Relaxed crystal structures

Cu3Cd2Zn (R-3m), relaxed in r2SCAN+rVV10:
{"group": "R-3m", "cell": {"a": 5.005, "c": 11.988}, "sites": [["Cd", "6c", 0, 0, 0.3762], ["Cu", "9d", 0.5, 0, 0.5], ["Zn", "3a", 0, 0, 0]]}

NiCdZn (Imma), relaxed in r2SCAN+rVV10:
{"group": "Imma", "cell": {"a": 4.899, "b": 5.109, "c": 6.837}, "sites": [["Ni", "4a", 0, 0, 0], ["Zn", "4d", 0.25, 0.25, 0.75], ["Cd", "4e", 0, 0.25, 0.3673]]}

RhHgCd (Pmmm), relaxed in r2SCAN+rVV10:
{"group": "Pmmm", "cell": {"a": 4.502, "b": 4.53, "c": 3.027}, "sites": [["Rh", "1a", 0, 0, 0], ["Cd", "1d", 0.5, 0, 0.5], ["Hg", "1g", 0, 0.5, 0.5]]}

NiCuCd2Zn2 (C2/m), relaxed in r2SCAN+rVV10:
{"group": "C2/m", "cell": {"a": 8.565, "b": 4.954, "c": 5.076, "beta": 125.97}, "sites": [["Ni", "2a", 0, 0, 0], ["Cu", "2c", 0, 0, 0.5], ["Zn", "4f", 0.25, 0.25, 0.5], ["Cd", "4i", 0.3694, 0, 0.1163]]}

Ni2Cu3Cd4Zn3 (Amm2), relaxed in r2SCAN+rVV10:
{"group": "Amm2", "cell": {"a": 7.913, "b": 5.075, "c": 8.546}, "sites": [["Zn", "4c", 0.2474, 0, 0], ["Zn", "2a", 0, 0, 0.8155], ["Ni", "4d", 0, 0.2571, 0.0708], ["Cu", "2b", 0.5, 0, 0.1634], ["Cu", "4e", 0.5, 0.2511, 0.906], ["Cd", "4c", 0.1847, 0, 0.3245], ["Cd", "4c", 0.3146, 0, 0.6535]]}

Ni3CuCd4Zn4 (Amm2), relaxed in r2SCAN+rVV10:
{"group": "Amm2", "cell": {"a": 8.15, "b": 4.942, "c": 8.59}, "sites": [["Ni", "4c", 0.2475, 0, 0], ["Ni", "2a", 0, 0, 0.8292], ["Zn", "4d", 0, 0.2504, 0.0808], ["Cu", "2b", 0.5, 0, 0.1771], ["Zn", "4e", 0.5, 0.2507, 0.9286], ["Cd", "4c", 0.1931, 0, 0.3315], ["Cd", "4c", 0.3037, 0, 0.6755]]}

Ni3CuCd4Zn4 (Pm), relaxed in r2SCAN+rVV10:
{"group": "Pm", "cell": {"a": 5.091, "b": 7.964, "c": 4.944, "beta": 120.77}, "sites": [["Zn", "2c", 0, 0.2469, 0], ["Zn", "1a", 0.8112, 0, 0.639], ["Ni", "1a", 0.3262, 0, 0.1556], ["Ni", "1a", 0.8166, 0, 0.1518], ["Zn", "1b", 0.1638, 0.5, 0.3486], ["Ni", "1b", 0.1581, 0.5, 0.8337], ["Cu", "1b", 0.6564, 0.5, 0.8325], ["Cd", "2c", 0.3239, 0.1831, 0.6661], ["Cd", "2c", 0.6536, 0.3133, 0.3208]]}

Au2CdZn (Fm-3m), relaxed in r2SCAN+rVV10:
{"group": "Fm-3m", "cell": {"a": 6.48}, "sites": [["Cd", "4a", 0, 0, 0], ["Zn", "4b", 0.5, 0.5, 0.5], ["Au", "8c", 0.25, 0.25, 0.25]]}

NiCuCd2Zn2 (Amm2), relaxed in r2SCAN+rVV10:
{"group": "Amm2", "cell": {"a": 7.957, "b": 5.093, "c": 8.587}, "sites": [["Zn", "4c", 0.2437, 0, 0], ["Zn", "2a", 0, 0, 0.8178], ["Ni", "4d", 0, 0.2569, 0.0747], ["Zn", "2b", 0.5, 0, 0.1694], ["Cu", "4e", 0.5, 0.2503, 0.9118], ["Cd", "4c", 0.1822, 0, 0.3297], ["Cd", "4c", 0.3113, 0, 0.6573]]}

NiCuCd2Zn2 (P4mm), relaxed in r2SCAN+rVV10:
{"group": "P4mm", "cell": {"a": 3.001, "c": 9.79}, "sites": [["Zn", "1a", 0, 0, 0], ["Ni", "1b", 0.5, 0.5, 0.1283], ["Zn", "1a", 0, 0, 0.264], ["Cu", "1b", 0.5, 0.5, 0.4008], ["Cd", "1a", 0, 0, 0.5788], ["Cd", "1b", 0.5, 0.5, 0.807]]}
